Relaxed structures from a DFT study of W on In's site next to a vacancy of Zn in InGaZnO4 (P2/m); Ga and Zn ordered in rows, on the In site with 6 O at a mean 2.19 Å

They can include metastable forms, forms that only their symmetry keeps from distorting, and reference structures, such as a clean host or a free molecule. Many lattices were held, and may come from another functional. Learned potentials proposed many of the starting structures, and made any amorphous part.

A supercell with the defect (24 Ga, 23 In, 96 O, 1 W and 23 Zn atoms, charge +2, net moment 1 μB), relaxed in HSE06:
167
Lattice="-6.6269 -7.6318 8.5523 -6.6422 7.5823 -8.6074 -3.3892 -9.5682 -8.6349" pbc="T T T"
O -9.911 -1.91 -14.883
Ga -8.391 -2.901 -14.536
O -13.342 -5.78 -12.838
O -6.699 -5.763 -12.762
O -9.951 -5.768 -12.675
O -11.612 -2.894 -12.719
O -8.344 -2.923 -12.672
O -9.998 -0.054 -12.659
O -8.302 2.773 -12.655
In -11.657 -4.815 -11.746
In -8.352 -4.842 -11.576
In -10.027 -1.984 -11.573
In -6.679 -1.951 -11.577
In -8.321 0.901 -11.563
O -11.705 -6.748 -10.742
O -8.323 -6.769 -10.561
O -6.666 -3.908 -10.636
O -8.36 -1.026 -10.599
O -10.024 -3.891 -10.516
Zn -11.657 -6.704 -8.761
Ga -8.368 -6.752 -8.609
Ga -14.969 -6.742 -8.582
Ga -10.031 -3.888 -8.574
Zn -6.677 -3.881 -8.648
Zn -8.338 -1.011 -8.617
Ga -5.011 -1.008 -8.572
Ga -6.671 1.86 -8.558
O -13.371 -7.706 -8.466
Zn -5.074 -6.762 -8.54
O -6.759 -7.734 -8.426
O -8.409 -4.864 -8.429
O -10.086 -1.992 -8.372
O -6.719 3.742 -8.395
O -9.986 -7.647 -8.333
O -11.647 -4.796 -8.294
O -4.964 -4.817 -8.3
O -6.614 -1.938 -8.294
O -8.292 0.95 -8.26
O -13.472 -9.669 -6.564
O -15.139 -6.844 -6.6
O -8.393 -6.757 -6.471
O -10.043 -3.909 -6.457
O -6.769 -9.596 -6.402
O -9.983 -9.541 -6.377
O -4.887 -6.748 -6.414
O -3.382 -3.895 -6.448
O -11.698 -0.992 -6.358
O -8.245 -0.977 -6.354
O -5.033 -1.034 -6.45
O -6.687 1.852 -6.436
O -8.333 4.67 -6.384
O -11.638 -6.705 -6.34
O -6.592 -3.852 -6.35
O -13.267 -3.828 -6.308
O -4.911 4.842 -6.331
Ga -8.364 -10.52 -6.189
Zn -5.005 -10.499 -6.218
Ga -10.008 -7.663 -6.164
Ga -11.659 -4.816 -6.153
Ga -8.292 0.916 -6.165
O -9.944 1.867 -6.234
Zn -11.697 -10.528 -6.119
Zn -13.343 -7.717 -6.096
Zn -8.328 -4.822 -6.066
Ga -4.975 -4.818 -6.131
Zn -9.981 -1.956 -6.097
Ga -6.633 -1.959 -6.147
Zn -3.33 -1.948 -6.057
Zn -4.982 0.913 -6.073
Zn -6.699 -7.686 -6.048
Zn -6.628 3.789 -6.026
Ga -3.363 -7.705 -5.89
O -8.39 -10.52 -4.231
O -10.002 -7.664 -4.22
O -11.656 -4.805 -4.203
O -5 -4.843 -4.203
O -6.652 -1.966 -4.207
O -13.293 -1.922 -4.154
O -8.279 0.89 -4.221
O -11.659 -10.503 -4.119
O -13.328 -7.691 -4.113
O -6.63 -7.612 -4.076
O -8.307 -4.792 -4.087
O -9.944 -1.929 -4.107
O -3.329 -1.934 -4.07
O -4.985 0.906 -4.083
O -9.985 -13.664 -3.914
In -11.672 -12.423 -3.174
In -8.325 -12.394 -3.182
In -6.672 -9.561 -3.153
In -11.603 -1.002 -3.151
In -9.895 1.87 -3.213
In -10.002 -9.563 -3.1
In -11.652 -6.721 -3.12
In -8.335 -6.708 -3.084
In -13.299 -3.867 -3.075
In -9.982 -3.855 -3.098
In -6.661 -3.861 -3.083
In -3.343 -3.846 -3.071
In -8.287 -1.007 -3.101
In -5.002 -1.002 -3.066
In -1.709 -0.974 -3.059
In -6.624 1.873 -3.059
In -3.345 1.854 -3.139
In -5.033 -6.688 -2.967
O -11.637 -14.472 -2.17
O -8.301 -14.384 -2.093
O -6.705 -11.474 -2.123
O -8.341 -8.637 -2.108
O -10.014 -5.764 -2.093
O -11.647 -2.874 -2.085
O -5.021 -2.917 -2.071
O -6.67 -0.05 -2.067
O -10.002 -11.536 -2.031
O -11.637 -8.615 -1.97
O -13.279 -5.778 -1.955
O -3.37 -5.726 -2.02
O -8.326 -2.892 -1.967
O -9.965 -0.008 -2.028
O -3.329 -0.019 -1.965
O -5.046 -8.614 -1.918
O -6.689 -5.737 -1.932
O -1.681 -2.864 -1.939
O -9.935 -15.036 -0.563
Ga -9.998 -11.517 -0.066
Zn -6.67 -11.43 -0.143
Zn -8.326 -8.601 -0.127
Zn -9.962 -5.767 -0.117
Zn -11.631 -2.946 -0.096
Zn -5.002 -2.892 -0.088
Ga -9.897 0.006 -0.099
Zn -6.623 -0.022 -0.078
Ga -5.044 -8.59 0.016
Ga -6.696 -5.747 0.02
Zn -3.369 -5.731 -0.043
Ga -8.313 -2.902 -0.04
Ga -1.692 -2.85 0.021
Ga -3.316 -0.056 -0.008
O -8.361 -12.46 0.125
O -10.022 -9.635 0.143
O -11.485 -0.966 0.119
O -11.674 -6.748 0.196
O -5.078 -6.72 0.194
O -6.722 -3.86 0.195
O -8.351 -1.019 0.191
O -8.286 -6.686 0.31
O -9.899 -3.83 0.344
O -4.939 -0.959 0.328
O -1.804 -1.04 0.268
O -6.635 -9.515 0.356
O -3.301 -3.805 0.371
O -6.693 -5.751 2.14
O -8.305 -2.911 2.254
O -8.258 -8.534 2.35
O -9.87 -5.709 2.369
Ga -3.309 -3.801 2.448
O -4.961 -2.853 2.361
Zn -8.319 -12.43 2.528
Ga -6.653 -9.524 2.471
Ga -8.258 -6.665 2.547
Ga -9.923 -3.814 2.457
Zn -5.035 -6.649 2.636
Zn -6.635 -3.866 2.629
O -8.14 -6.613 4.532
O -5.173 -6.524 4.694
W -6.576 -5.695 6.079
O -6.667 -7.451 6.478
